Relaxed surfaces of CaSnAuCoPt4 (P4/mmm)

Miller indices refer to the conventional cell with roughly a = 4.1 Å, c = 7.9 Å. A slab's termination, or an adsorbate's site, needn't be the most stable one. Unless it was free, the lattice is the bulk crystal's, which may come from another functional.

A (112) slab (8 Au, 8 Ca, 8 Co, 32 Pt and 8 Sn atoms), relaxed in RPBE:
64
Lattice="5.866 0 0 0 19.9381 0 0 0 22.354" pbc="T T F"
Ca 0 6.655 7.202
Ca 0 16.624 7.202
Sn 2.933 1.63 7.348
Sn 2.933 11.599 7.348
Au 2.933 6.446 7.632
Au 2.933 16.415 7.632
Pt 1.44 3.887 7.664
Pt 4.426 3.887 7.664
Pt 1.44 13.856 7.664
Pt 4.426 13.856 7.664
Co 0 1.612 7.804
Pt 1.498 9.312 7.849
Pt 4.368 9.312 7.849
Co 0 11.581 7.804
Pt 1.498 19.281 7.849
Pt 4.368 19.281 7.849
Pt 1.529 2.077 9.911
Pt 4.337 2.077 9.911
Au 0 4.944 9.866
Pt 1.529 12.046 9.911
Pt 4.337 12.046 9.911
Au 0 14.913 9.866
Pt 1.447 7.442 10.001
Pt 4.419 7.442 10.001
Pt 1.447 17.411 10.001
Pt 4.419 17.411 10.001
Ca 2.933 4.762 10.067
Sn 0 9.801 10.092
Co 2.933 9.756 10.065
Ca 2.933 14.731 10.067
Co 2.933 19.725 10.065
Sn 0 19.77 10.092
Ca 0 3.095 12.287
Sn 2.933 8.025 12.262
Co 0 8.07 12.289
Ca 0 13.064 12.287
Co 0 18.039 12.289
Sn 2.933 17.994 12.262
Pt 1.486 0.415 12.353
Pt 4.38 0.415 12.353
Pt 1.404 5.78 12.443
Pt 4.462 5.78 12.443
Pt 1.486 10.384 12.353
Pt 4.38 10.384 12.353
Pt 1.404 15.749 12.443
Pt 4.462 15.749 12.443
Au 2.933 2.913 12.488
Au 2.933 12.882 12.488
Pt 1.435 8.514 14.505
Pt 4.431 8.514 14.505
Pt 1.435 18.483 14.505
Pt 4.431 18.483 14.505
Co 2.933 6.245 14.55
Co 2.933 16.214 14.55
Au 0 1.411 14.722
Pt 1.493 3.97 14.69
Pt 4.373 3.97 14.69
Au 0 11.38 14.722
Pt 1.493 13.939 14.69
Pt 4.373 13.939 14.69
Sn 0 6.227 15.006
Sn 0 16.196 15.006
Ca 2.933 1.202 15.152
Ca 2.933 11.171 15.152

A (112) slab with H added as an adsorbate (8 Au, 8 Ca, 8 Co, 1 H, 32 Pt and 8 Sn atoms, net moment 0.5 μB), relaxed in RPBE with the first 32 atoms held:
65
Lattice="5.866 0 0 0 19.9381 0 0 0 22.354" pbc="T T F"
Ca 0 6.655 5.952
Ca 0 16.624 5.952
Sn 2.933 1.63 6.098
Sn 2.933 11.599 6.098
Pt 1.44 3.887 6.414
Pt 4.426 3.887 6.414
Au 2.933 6.446 6.382
Pt 1.44 13.856 6.414
Pt 4.426 13.856 6.414
Au 2.933 16.415 6.382
Co 0 1.612 6.554
Pt 1.498 9.312 6.599
Pt 4.368 9.312 6.599
Co 0 11.581 6.554
Pt 1.498 19.281 6.599
Pt 4.368 19.281 6.599
Au 0 4.944 8.616
Au 0 14.913 8.616
Pt 1.529 2.077 8.661
Pt 4.337 2.077 8.661
Pt 1.529 12.046 8.661
Pt 4.337 12.046 8.661
Ca 2.933 4.762 8.817
Pt 1.447 7.442 8.751
Pt 4.419 7.442 8.751
Sn 0 9.801 8.842
Co 2.933 9.756 8.815
Ca 2.933 14.731 8.817
Pt 1.447 17.411 8.751
Pt 4.419 17.411 8.751
Co 2.933 19.725 8.815
Sn 0 19.77 8.842
Ca 0 3.102 11.042
Sn 2.933 8.039 11.02
Co 0 8.067 11.027
Ca 0 13.072 11.034
Co 0 18.047 11.037
Sn 2.933 18.004 11.012
Pt 1.488 0.423 11.1
Pt 4.378 0.423 11.1
Pt 1.485 10.383 11.111
Pt 4.381 10.383 11.111
Au 2.933 2.923 11.239
Pt 1.409 5.789 11.195
Pt 4.457 5.789 11.195
Au 2.933 12.888 11.228
Pt 1.402 15.761 11.192
Pt 4.464 15.761 11.192
Co 2.933 6.18 13.295
Pt 1.42 8.518 13.305
Pt 4.446 8.518 13.305
Co 2.933 16.22 13.3
Pt 1.435 18.485 13.255
Pt 4.431 18.485 13.255
Pt 1.494 13.947 13.435
Pt 4.372 13.947 13.435
Au 0 1.382 13.476
Pt 1.489 3.924 13.457
Pt 4.378 3.924 13.457
Au 0 11.402 13.474
Sn 0 6.191 13.726
Sn 0 16.202 13.762
Ca 2.933 1.183 13.917
Ca 2.933 11.203 13.903
H 2.933 8.631 14.293

A (112) slab with H added as an adsorbate (8 Au, 8 Ca, 8 Co, 1 H, 32 Pt and 8 Sn atoms, net moment 0.1 μB), relaxed in RPBE with the first 32 atoms held:
65
Lattice="5.866 0 0 0 19.9381 0 0 0 22.354" pbc="T T F"
Ca 0 6.655 5.952
Ca 0 16.624 5.952
Sn 2.933 1.63 6.098
Sn 2.933 11.599 6.098
Pt 1.44 3.887 6.414
Pt 4.426 3.887 6.414
Au 2.933 6.446 6.382
Pt 1.44 13.856 6.414
Pt 4.426 13.856 6.414
Au 2.933 16.415 6.382
Co 0 1.612 6.554
Pt 1.498 9.312 6.599
Pt 4.368 9.312 6.599
Co 0 11.581 6.554
Pt 1.498 19.281 6.599
Pt 4.368 19.281 6.599
Au 0 4.944 8.616
Au 0 14.913 8.616
Pt 1.529 2.077 8.661
Pt 4.337 2.077 8.661
Pt 1.529 12.046 8.661
Pt 4.337 12.046 8.661
Ca 2.933 4.762 8.817
Pt 1.447 7.442 8.751
Pt 4.419 7.442 8.751
Sn 0 9.801 8.842
Co 2.933 9.756 8.815
Ca 2.933 14.731 8.817
Pt 1.447 17.411 8.751
Pt 4.419 17.411 8.751
Co 2.933 19.725 8.815
Sn 0 19.77 8.842
Ca 0.001 3.098 11.036
Sn 2.939 8.035 11.013
Co 0.011 8.08 11.037
Sn 2.943 17.973 11.01
Co 5.855 18.023 11.035
Pt 1.487 0.408 11.098
Pt 4.375 0.415 11.1
Pt 1.515 10.407 11.084
Pt 4.386 10.404 11.097
Ca 0.006 13.058 11.064
Au 2.933 2.916 11.232
Pt 1.408 5.788 11.191
Pt 4.468 5.79 11.192
Au 2.951 12.93 11.233
Pt 1.397 15.736 11.197
Pt 4.455 15.689 11.229
Pt 1.428 18.491 13.244
Pt 4.42 18.493 13.25
Co 2.937 6.259 13.298
Pt 1.454 8.527 13.259
Pt 4.445 8.518 13.252
Co 2.888 16.245 13.329
Pt 1.497 3.975 13.435
Pt 4.372 3.978 13.434
Au 5.864 1.417 13.47
Au 0.106 11.29 13.456
Pt 1.459 13.951 13.459
Pt 4.283 13.982 13.547
Sn 0.011 6.234 13.754
Sn 5.84 16.215 13.764
Ca 2.93 1.206 13.899
Ca 3.011 11.198 13.907
H 4.256 13.238 14.973

A (112) slab with H added as an adsorbate (8 Au, 8 Ca, 8 Co, 1 H, 32 Pt and 8 Sn atoms, net moment 0.1 μB), relaxed in RPBE with the first 32 atoms held:
65
Lattice="5.866 0 0 0 19.9381 0 0 0 22.354" pbc="T T F"
Ca 0 6.655 5.952
Ca 0 16.624 5.952
Sn 2.933 1.63 6.098
Sn 2.933 11.599 6.098
Pt 1.44 3.887 6.414
Pt 4.426 3.887 6.414
Au 2.933 6.446 6.382
Pt 1.44 13.856 6.414
Pt 4.426 13.856 6.414
Au 2.933 16.415 6.382
Co 0 1.612 6.554
Pt 1.498 9.312 6.599
Pt 4.368 9.312 6.599
Co 0 11.581 6.554
Pt 1.498 19.281 6.599
Pt 4.368 19.281 6.599
Au 0 4.944 8.616
Au 0 14.913 8.616
Pt 1.529 2.077 8.661
Pt 4.337 2.077 8.661
Pt 1.529 12.046 8.661
Pt 4.337 12.046 8.661
Ca 2.933 4.762 8.817
Pt 1.447 7.442 8.751
Pt 4.419 7.442 8.751
Sn 0 9.801 8.842
Co 2.933 9.756 8.815
Ca 2.933 14.731 8.817
Pt 1.447 17.411 8.751
Pt 4.419 17.411 8.751
Co 2.933 19.725 8.815
Sn 0 19.77 8.842
Ca 0 3.101 11.037
Sn 2.933 8.038 11.015
Co 0 8.087 11.032
Ca 0 13.059 11.023
Co 0 18.026 11.038
Sn 2.933 17.979 11.007
Pt 1.488 0.412 11.101
Pt 4.378 0.412 11.101
Pt 1.497 10.408 11.094
Pt 4.369 10.408 11.094
Au 2.933 2.916 11.233
Pt 1.403 5.792 11.192
Pt 4.463 5.792 11.192
Pt 1.408 15.733 11.226
Pt 4.458 15.733 11.226
Au 2.933 12.941 11.283
Pt 1.429 8.522 13.248
Pt 4.437 8.522 13.248
Pt 1.453 18.48 13.248
Pt 4.413 18.48 13.248
Co 2.933 6.251 13.297
Pt 1.496 3.968 13.437
Pt 4.37 3.968 13.437
Co 2.933 16.192 13.373
Au 0 1.409 13.466
Au 0 11.315 13.464
Pt 1.381 13.865 13.562
Pt 4.485 13.865 13.562
Sn 0 6.224 13.75
Sn 0 16.232 13.768
Ca 2.933 1.204 13.904
Ca 2.933 11.154 13.922
H 2.933 14.45 14.234

A (112) slab with OH added as an adsorbate (8 Au, 8 Ca, 8 Co, 1 H, 1 O, 32 Pt and 8 Sn atoms, net moment 0.1 μB), relaxed in RPBE with the first 32 atoms held:
66
Lattice="5.866 0 0 0 19.9381 0 0 0 22.354" pbc="T T F"
Ca 0 6.655 5.952
Ca 0 16.624 5.952
Sn 2.933 1.63 6.098
Sn 2.933 11.599 6.098
Pt 1.44 3.887 6.414
Pt 4.426 3.887 6.414
Au 2.933 6.446 6.382
Pt 1.44 13.856 6.414
Pt 4.426 13.856 6.414
Au 2.933 16.415 6.382
Co 0 1.612 6.554
Pt 1.498 9.312 6.599
Pt 4.368 9.312 6.599
Co 0 11.581 6.554
Pt 1.498 19.281 6.599
Pt 4.368 19.281 6.599
Au 0 4.944 8.616
Au 0 14.913 8.616
Pt 1.529 2.077 8.661
Pt 4.337 2.077 8.661
Pt 1.529 12.046 8.661
Pt 4.337 12.046 8.661
Ca 2.933 4.762 8.817
Pt 1.447 7.442 8.751
Pt 4.419 7.442 8.751
Sn 0 9.801 8.842
Co 2.933 9.756 8.815
Ca 2.933 14.731 8.817
Pt 1.447 17.411 8.751
Pt 4.419 17.411 8.751
Co 2.933 19.725 8.815
Sn 0 19.77 8.842
Ca 5.857 3.1 11.038
Sn 2.912 8.026 11.011
Co 5.84 8.071 11.038
Pt 4.336 10.385 11.049
Co 0.019 18.047 11.035
Sn 2.933 17.992 11.006
Pt 1.495 0.436 11.091
Pt 4.377 0.434 11.083
Pt 1.47 10.397 11.103
Ca 0.034 13.061 11.073
Au 2.924 2.935 11.236
Pt 1.383 5.784 11.192
Pt 4.445 5.782 11.196
Pt 4.5 15.757 11.171
Au 2.95 12.898 11.261
Pt 1.437 15.707 11.252
Pt 1.396 8.5 13.248
Pt 1.464 18.544 13.25
Pt 4.453 18.579 13.243
Co 2.906 6.249 13.301
Pt 4.374 8.499 13.263
Co 3.035 16.338 13.308
Pt 1.472 3.975 13.44
Pt 4.36 3.975 13.443
Au 5.604 11.194 13.431
Pt 4.464 13.998 13.402
Au 5.858 1.411 13.478
Pt 1.633 14.142 13.507
Sn 5.836 6.232 13.774
Sn 0.008 16.301 13.77
Ca 2.925 1.248 13.923
Ca 2.731 11.22 14.05
O 1.826 12.856 15.261
H 0.994 12.961 15.747

A (112) slab with OH added as an adsorbate (8 Au, 8 Ca, 8 Co, 1 H, 1 O, 32 Pt and 8 Sn atoms, net moment 0.5 μB), relaxed in RPBE with the first 32 atoms held:
66
Lattice="5.866 0 0 0 19.9381 0 0 0 22.354" pbc="T T F"
Ca 0 6.655 5.952
Ca 0 16.624 5.952
Sn 2.933 1.63 6.098
Sn 2.933 11.599 6.098
Pt 1.44 3.887 6.414
Pt 4.426 3.887 6.414
Au 2.933 6.446 6.382
Pt 1.44 13.856 6.414
Pt 4.426 13.856 6.414
Au 2.933 16.415 6.382
Co 0 1.612 6.554
Pt 1.498 9.312 6.599
Pt 4.368 9.312 6.599
Co 0 11.581 6.554
Pt 1.498 19.281 6.599
Pt 4.368 19.281 6.599
Au 0 4.944 8.616
Au 0 14.913 8.616
Pt 1.529 2.077 8.661
Pt 4.337 2.077 8.661
Pt 1.529 12.046 8.661
Pt 4.337 12.046 8.661
Ca 2.933 4.762 8.817
Pt 1.447 7.442 8.751
Pt 4.419 7.442 8.751
Sn 0 9.801 8.842
Co 2.933 9.756 8.815
Ca 2.933 14.731 8.817
Pt 1.447 17.411 8.751
Pt 4.419 17.411 8.751
Co 2.933 19.725 8.815
Sn 0 19.77 8.842
Ca 0 3.095 11.041
Sn 2.933 8.036 11.012
Ca 0 13.092 11.012
Sn 2.933 18.013 11.011
Co 0 18.058 11.035
Pt 1.489 0.429 11.097
Pt 4.377 0.429 11.097
Co 0 8.067 11.098
Pt 1.485 10.385 11.112
Pt 4.381 10.385 11.112
Au 2.933 2.926 11.237
Pt 1.408 5.77 11.162
Pt 4.458 5.77 11.162
Au 2.933 12.874 11.248
Pt 1.4 15.776 11.19
Pt 4.466 15.776 11.19
Co 2.933 6.16 13.241
Pt 1.429 8.485 13.253
Pt 4.438 8.485 13.253
Co 2.933 16.244 13.296
Pt 1.434 18.501 13.254
Pt 4.432 18.501 13.254
Au 0 11.462 13.412
Pt 1.497 13.987 13.425
Pt 4.369 13.987 13.425
Au 0 1.38 13.479
Pt 1.488 3.924 13.456
Pt 4.378 3.924 13.456
Sn 0 6.184 13.682
Sn 0 16.227 13.78
Ca 2.933 1.189 13.922
Ca 2.933 11.208 14.046
O 2.933 9.303 15.111
H 2.933 8.611 15.786
